Relaxed surfaces of SiSeAl2 (P-4m2)

Miller indices refer to the conventional cell with roughly a = 4.0 Å, c = 5.8 Å. A slab's termination, or an adsorbate's site, needn't be the most stable one. Unless it was free, the lattice is the bulk crystal's, which may come from another functional.

A (001) slab (12 Al, 6 Se and 6 Si atoms), relaxed in r2SCAN+rVV10:
24
Lattice="5.7886 0 0 0 5.7886 0 0 0 30.6148" pbc="T T F"
Se 2.894 0 6.841
Al 4.033 1.138 8.542
Al 1.756 4.65 8.542
Si 0 0 9.72
Si 2.894 2.894 9.72
Al 1.412 1.482 10.993
Al 4.377 4.306 10.993
Se 2.894 0 12.503
Se 0 2.894 12.546
Al 4.322 1.428 14.048
Al 1.467 4.361 14.048
Si 0 0 15.307
Si 2.894 2.894 15.307
Al 1.428 1.467 16.567
Al 4.361 4.322 16.567
Se 2.894 0 18.068
Se 0 2.894 18.112
Al 4.306 1.412 19.622
Al 1.482 4.377 19.622
Si 0 0 20.895
Si 2.894 2.894 20.895
Al 1.138 1.756 22.073
Al 4.65 4.033 22.073
Se 0 2.894 23.774

A (112) slab (14 Al, 7 Se and 7 Si atoms), relaxed in r2SCAN+rVV10:
28
Lattice="5.7886 0 0 0 8.0297 0 0 0 26.1461" pbc="T T F"
Si 3.074 5.852 6.617
Se 2.86 1.807 7.068
Al 1.762 4.043 7.549
Al 1.862 7.663 7.54
Al 4.2 5.759 8.767
Si 5.682 3.866 9.035
Al 4.274 1.911 9.118
Se 5.705 7.822 9.075
Al 1.349 3.686 10.965
Se 2.827 5.768 11.035
Si 2.828 1.768 11.055
Al 1.388 7.864 11.2
Al 4.244 1.609 12.997
Se 5.708 3.699 13.073
Al 4.244 5.788 13.149
Si 5.686 7.713 13.073
Al 1.388 7.563 14.946
Se 2.827 1.629 15.111
Si 2.828 5.629 15.091
Al 1.349 3.711 15.181
Al 4.274 5.487 17.028
Si 5.682 3.531 17.111
Se 5.705 7.605 17.071
Al 4.2 1.638 17.379
Al 1.762 3.355 18.597
Al 1.862 7.764 18.606
Se 2.86 5.591 19.078
Si 3.074 1.545 19.529

A (101) slab (10 Al, 5 Se and 5 Si atoms), relaxed in r2SCAN+rVV10 with the first 7 atoms held:
20
Lattice="4.0932 0 0 0 6.9081 0 0 0 28.0119" pbc="T T F"
Al 0 6.739 11.16
Se 2.047 3.086 13.555
Si 0 6.541 13.555
Al 2.047 0.646 14.3
Al 0 4.314 14.457
Se 2.047 0.661 16.852
Si 0 4.115 16.852
Se 2.047 6.692 6.973
Al 0 0.91 7.771
Si 0 3.271 7.904
Al 2.047 4.526 8.14
Si 0 2.1 10.127
Se 2.047 5.358 10.479
Al 2.047 2.924 11.121
Al 2.047 5.167 17.547
Al 0 1.9 17.84
Se 2.047 5.376 20.024
Si 0 1.747 20.281
Al 2.047 2.962 20.263
Al 0 6.389 21.384

A (113) slab (28 Al, 14 Se and 14 Si atoms), relaxed in r2SCAN+rVV10 with the first 22 atoms held:
56
Lattice="10.7116 0 0 -3.1282 11.1466 0 0 0 24.8523" pbc="T T F"
Al 6.692 0.375 10.585
Al 5.128 5.948 10.585
Si 7.346 5.068 10.864
Si 5.782 10.641 10.864
Al -0.365 1.401 11.143
Al -1.929 6.974 11.143
Se 1.991 0.559 11.645
Se 0.426 6.132 11.645
Al 3.564 2.503 12.147
Al 2 8.077 12.147
Si 5.782 1.623 12.426
Si 4.218 7.196 12.426
Al 7.218 3.529 12.705
Al 5.654 9.102 12.705
Se 9.574 2.687 13.207
Se 8.01 8.26 13.207
Al 0.436 4.632 13.709
Al -1.128 10.205 13.709
Si 2.654 3.751 13.988
Si 1.09 9.324 13.988
Al 5.654 0.084 14.267
Al 4.09 5.657 14.267
Se 6.521 10.758 6.907
Si 2.92 0.524 7.337
Si 1.472 6.135 7.325
Al 0.578 1.047 7.797
Al -0.328 7.411 8.11
Se 6.524 1.742 8.484
Se 5.066 7.368 8.49
Al 4.115 2.121 8.584
Al 2.711 7.735 8.57
Al 6.503 9.44 8.866
Si -0.236 2.888 9.194
Al 8.13 3.369 9.37
Al 1.114 4.911 9.445
Si -1.938 8.586 9.352
Al -0.401 10.492 9.431
Se 3.475 4.014 10.081
Se 1.967 9.568 10.071
Se 6.486 4.848 14.749
Se 4.928 10.412 14.805
Al 9.596 1.252 15.406
Al 8.043 6.872 15.421
Al 2.815 1.89 15.476
Si -0.365 6.03 15.497
Si 1.091 0.239 15.665
Al 1.153 7.927 15.991
Al 6.824 2.905 16.23
Al 5.341 8.448 16.319
Se 5.024 1.314 16.381
Se 3.469 6.926 16.355
Al -1.142 4.189 16.729
Al -1.735 9.396 17.063
Si 8.673 2.169 17.516
Si 7.245 7.734 17.518
Se 0.423 9.049 17.939

A (102) slab (14 Al, 7 Se and 7 Si atoms), relaxed in r2SCAN+rVV10 with the first 12 atoms held:
28
Lattice="4.0932 0 0 0 9.8987 0 0 0 28.8773" pbc="T T F"
Si 0 3.129 11.562
Al 0 0.728 11.672
Al 2.047 3.836 12.603
Se 2.047 6.385 12.713
Si 0 9.642 13.863
Al 0 7.242 13.973
Al 2.047 0.451 14.904
Se 2.047 3 15.014
Si 0 6.257 16.165
Al 0 3.857 16.274
Al 2.047 6.965 17.206
Se 2.047 9.514 17.315
Si 0 0.197 6.457
Al 0 8.109 7.629
Al 2.047 0.703 7.852
Se 2.047 3.163 8.039
Al 0 3.92 9.254
Si 0 6.397 9.293
Al 2.047 7.246 10.298
Se 2.047 9.76 10.425
Si 0 2.914 18.482
Al 0 0.503 18.589
Al 2.047 3.397 19.671
Se 2.047 6.118 19.653
Al 0 7.337 20.175
Si 0 9.531 20.955
Al 2.047 0.796 21.397
Se 2.047 3.01 22.017

A (113) slab (28 Al, 14 Se and 14 Si atoms), relaxed in r2SCAN+rVV10:
56
Lattice="5.7886 0 0 0 20.6263 0 0 0 24.8523" pbc="T T F"
Se 5.772 19.566 6.913
Si 0.179 2.969 7.262
Si 3.117 13.48 7.343
Al 4.771 0.882 7.795
Al 1.51 12.008 8.132
Se 2.792 17.198 8.429
Se 0.041 6.756 8.467
Al 4.789 4.501 8.563
Al 1.808 15.051 8.612
Al 1.32 19.27 8.845
Si 2.832 0.538 9.233
Al 1.363 2.458 9.302
Al 4.606 8.662 9.322
Si 5.604 10.86 9.309
Al 4.119 12.81 9.508
Se 2.847 4.435 10.127
Se 5.627 14.821 10.085
Al 4.14 17.012 10.51
Al 1.407 6.479 10.564
Si 2.766 8.469 10.81
Si 5.714 18.809 10.805
Al 4.238 0.053 11.11
Al 1.347 10.409 11.189
Se 5.748 2.065 11.622
Se 2.78 12.418 11.643
Al 4.303 4.055 12.211
Al 1.288 14.466 12.202
Si 5.732 6.006 12.426
Si 2.823 16.319 12.426
Al 4.303 7.957 12.641
Al 1.288 18.172 12.65
Se 5.748 9.946 13.23
Se 2.78 20.219 13.209
Al 1.347 1.602 13.663
Al 4.238 11.958 13.743
Si 2.766 3.542 14.043
Si 5.714 13.828 14.048
Al 1.407 5.532 14.288
Al 4.14 15.626 14.343
Se 2.847 7.576 14.726
Se 5.627 17.816 14.767
Al 4.119 19.827 15.345
Si 5.604 1.151 15.543
Al 4.606 3.349 15.53
Al 1.363 9.553 15.55
Si 2.832 11.473 15.62
Al 1.32 13.367 16.007
Al 1.808 17.586 16.241
Al 4.789 7.511 16.289
Se 0.041 5.255 16.385
Se 2.792 15.439 16.423
Al 1.51 0.004 16.72
Al 4.771 11.13 17.057
Si 3.117 19.157 17.509
Si 0.179 9.042 17.59
Se 5.772 13.072 17.94
